Relaxed crystal structures

CsRb2GaO3 (C2/m), relaxed in r2SCAN+rVV10:
{"group": "C2/m", "cell": {"a": 7.401, "b": 11.711, "c": 6.866, "beta": 103.54}, "sites": [["Cs", "4g", 0, 0.192, 0], ["Rb", "4h", 0, 0.2594, 0.5], ["Rb", "4i", 0.3754, 0, 0.1583], ["Ga", "4i", 0.1668, 0, 0.6416], ["O", "4i", 0.0929, 0, 0.3536], ["O", "8j", 0.2105, 0.3712, 0.2462]]}

Rb2Be2O3 (R-3c), relaxed in r2SCAN+rVV10:
{"group": "R-3c", "cell": {"a": 5.282, "c": 26.761}, "sites": [["Rb", "12c", 0, 0, 0.3068], ["Be", "12c", 0, 0, 0.4192], ["O", "18e", 0.4753, 0, 0.25]]}

Rb2Be2O3 (Pnma), relaxed in r2SCAN+rVV10:
{"group": "Pnma", "cell": {"a": 10.522, "b": 5.324, "c": 7.658}, "sites": [["Rb", "4c", 0.4074, 0.75, 0.1232], ["Rb", "4c", 0.1085, 0.75, 0.9741], ["Be", "4c", 0.2986, 0.25, 0.8797], ["Be", "4c", 0.1632, 0.25, 0.2095], ["O", "4c", 0.1874, 0.25, 0.0104], ["O", "8d", 0.3524, 0.0012, 0.8075]]}

Rb2Be2O3 (Cmce), relaxed in r2SCAN+rVV10:
{"group": "Cmce", "cell": {"a": 5.268, "b": 10.927, "c": 7.288}, "sites": [["Rb", "8f", 0, 0.1391, 0.4065], ["Be", "8f", 0, 0.0868, 0.8348], ["O", "4a", 0, 0, 0], ["O", "8e", 0.25, 0.3668, 0.25]]}

RbKBe2O3 (Pnma), relaxed in r2SCAN+rVV10:
{"group": "Pnma", "cell": {"a": 10.259, "b": 5.305, "c": 7.642}, "sites": [["Rb", "4c", 0.4216, 0.75, 0.1347], ["K", "4c", 0.1185, 0.75, 1.0095], ["Be", "4c", 0.2745, 0.25, 0.9001], ["Be", "4c", 0.1652, 0.25, 0.2269], ["O", "4c", 0.1551, 0.25, 0.024], ["O", "8d", 0.3307, 0.0007, 0.8294]]}

RbNaBe2O3 (Pna21), relaxed in r2SCAN+rVV10:
{"group": "Pna2_1", "cell": {"a": 9.273, "b": 7.996, "c": 5.058}, "sites": [["Rb", "4a", 0.4175, 0.1217, 0.75], ["Na", "4a", 0.1001, 0.0324, 0.8754], ["Be", "4a", 0.2542, 0.9083, 0.3333], ["Be", "4a", 0.1783, 0.2386, 0.3284], ["O", "4a", 0.1488, 0.0521, 0.4074], ["O", "4a", 0.2827, 0.8695, 1.0405], ["O", "4a", 0.3309, 0.7966, 0.5386]]}

RbLiBe2O3 (Cmcm), relaxed in r2SCAN+rVV10:
{"group": "Cmcm", "cell": {"a": 8.428, "b": 4.939, "c": 10.155}, "sites": [["Rb", "4a", 0, 0, 0], ["Li", "4c", 0, 0.2926, 0.25], ["Be", "8g", 0.1699, 0.7726, 0.25], ["O", "4c", 0, 0.6574, 0.25], ["O", "8g", 0.1851, 0.0851, 0.25]]}

Rb3K5Be8O12 (Pm), relaxed in r2SCAN+rVV10:
{"group": "Pm", "cell": {"a": 10.21, "b": 5.304, "c": 7.584, "beta": 89.84}, "sites": [["K", "1b", 0.4216, 0.5, 0.1347], ["Rb", "1a", 0.0811, 0, 0.6404], ["Rb", "1a", 0.5779, 0, 0.869], ["Rb", "1b", 0.9226, 0.5, 0.3688], ["K", "1b", 0.1192, 0.5, 0.0142], ["K", "1a", 0.3837, 0, 0.5131], ["K", "1a", 0.8794, 0, 0.9977], ["K", "1b", 0.6174, 0.5, 0.4974], ["Be", "1a", 0.2752, 0, 0.9092], ["Be", "1b", 0.2299, 0.5, 0.4045], ["Be", "1b", 0.717, 0.5, 0.1064], ["Be", "1a", 0.7773, 0, 0.6061], ["Be", "1a", 0.1671, 0, 0.2295], ["Be", "1b", 0.3374, 0.5, 0.7374], ["Be", "1b", 0.8351, 0.5, 0.7803], ["Be", "1a", 0.6587, 0, 0.2783], ["O", "1a", 0.1503, 0, 0.0259], ["O", "1b", 0.3471, 0.5, 0.533], ["O", "1b", 0.8393, 0.5, 0.9852], ["O", "1a", 0.6573, 0, 0.4827], ["O", "2c", 0.3334, 0.2502, 0.8418], ["O", "2c", 0.1744, 0.2509, 0.3319], ["O", "2c", 0.6581, 0.2515, 0.1758], ["O", "2c", 0.8342, 0.2494, 0.6768]]}

Rb3K5Be8O12 (R3), relaxed in r2SCAN+rVV10:
{"group": "R3", "cell": {"a": 10.176, "c": 12.564}, "sites": [["K", "3a", 0, 0, 0.25], ["K", "3a", 0, 0, 0.4936], ["Rb", "9b", 0.0014, 0.5019, 0.2493], ["K", "9b", 0.5046, 0.5029, 0.5007], ["Be", "3a", 0, 0, 0.0213], ["Be", "3a", 0, 0, 0.7243], ["Be", "9b", 0.1499, 0.8057, 0.3246], ["Be", "9b", 0.3479, 0.1965, 0.4229], ["O", "9b", 0.0963, 0.9214, 0.0246], ["O", "9b", -0.0012, 0.7778, 0.3742], ["O", "9b", 0.3394, 0.1489, 0.5405], ["O", "9b", 0.9023, 0.8247, 0.7201]]}

Rb3K5Be8O12 (Pm), relaxed in r2SCAN+rVV10:
{"group": "Pm", "cell": {"a": 10.864, "b": 5.245, "c": 6.92, "beta": 89.54}, "sites": [["Rb", "1a", 0.139, 0, 0.4], ["Rb", "1a", 0.372, 0, 0.9074], ["K", "1a", 0.6449, 0, 0.1103], ["K", "1a", 0.8651, 0, 0.6036], ["K", "1b", 0.6411, 0.5, 0.4188], ["K", "1b", 0.8626, 0.5, 0.9092], ["Rb", "1b", 0.1379, 0.5, 0.1074], ["K", "1b", 0.3629, 0.5, 0.6095], ["Be", "1a", 0.0951, 0, 0.8361], ["Be", "1a", 0.4174, 0, 0.3508], ["Be", "1a", 0.6055, 0, 0.6755], ["Be", "1a", 0.9062, 0, 0.1671], ["Be", "1b", 0.5996, 0.5, 0.8481], ["Be", "1b", 0.9042, 0.5, 0.3464], ["Be", "1b", 0.0931, 0.5, 0.6718], ["Be", "1b", 0.4127, 0.5, 0.1809], ["O", "1a", -0.0028, 0, -0.0036], ["O", "1a", 0.5189, 0, 0.5024], ["O", "1b", 0.5011, 0.5, 0.0077], ["O", "1b", -0.0084, 0.5, 0.5197], ["O", "2c", 0.3645, 0.2505, 0.2706], ["O", "2c", 0.1475, 0.2505, 0.7525], ["O", "2c", 0.6522, 0.2502, 0.7648], ["O", "2c", 0.8578, 0.2499, 0.2564]]}

Rb3K5Be8O12 (P1), relaxed in r2SCAN+rVV10:
{"group": "P1", "cell": {"a": 10.896, "b": 5.193, "c": 7.044, "alpha": 90.2, "beta": 89.41, "gamma": 88.66}, "sites": [["Rb", "1a", 0.139, 0.02, 0.4], ["Rb", "1a", 0.3536, 0.0269, 0.937], ["K", "1a", 0.6373, 0.1333, 0.1278], ["K", "1a", 0.8551, 0.1375, 0.5888], ["K", "1a", 0.6264, 0.6414, 0.4537], ["K", "1a", 0.8392, 0.6282, 0.9121], ["Rb", "1a", 0.1223, 0.5138, 0.0922], ["K", "1a", 0.3428, 0.53, 0.625], ["Be", "1a", 0.0773, 0.0296, 0.8345], ["Be", "1a", 0.4197, 0.0784, 0.3711], ["Be", "1a", 0.5897, 0.1215, 0.7004], ["Be", "1a", 0.904, 0.0819, 0.1695], ["Be", "1a", 0.5715, 0.5872, 0.8664], ["Be", "1a", 0.8896, 0.6149, 0.3428], ["Be", "1a", 0.0633, 0.5631, 0.6681], ["Be", "1a", 0.4024, 0.5449, 0.1983], ["O", "1a", 1.0054, 0.014, 1.0226], ["O", "1a", 0.5215, 0.1463, 0.5108], ["O", "1a", 0.4635, 0.5244, 0.0002], ["O", "1a", 0.9574, 0.6302, 0.5331], ["O", "1a", 0.3952, 0.8005, 0.3093], ["O", "1a", 0.342, 0.3021, 0.2832], ["O", "1a", 0.6011, 0.8626, 0.8052], ["O", "1a", 0.6521, 0.3623, 0.7827], ["O", "1a", 0.876, 0.3581, 0.2371], ["O", "1a", 0.8289, 0.8622, 0.2599], ["O", "1a", 0.0934, 0.2873, 0.7321], ["O", "1a", 0.1411, 0.7828, 0.7518]]}
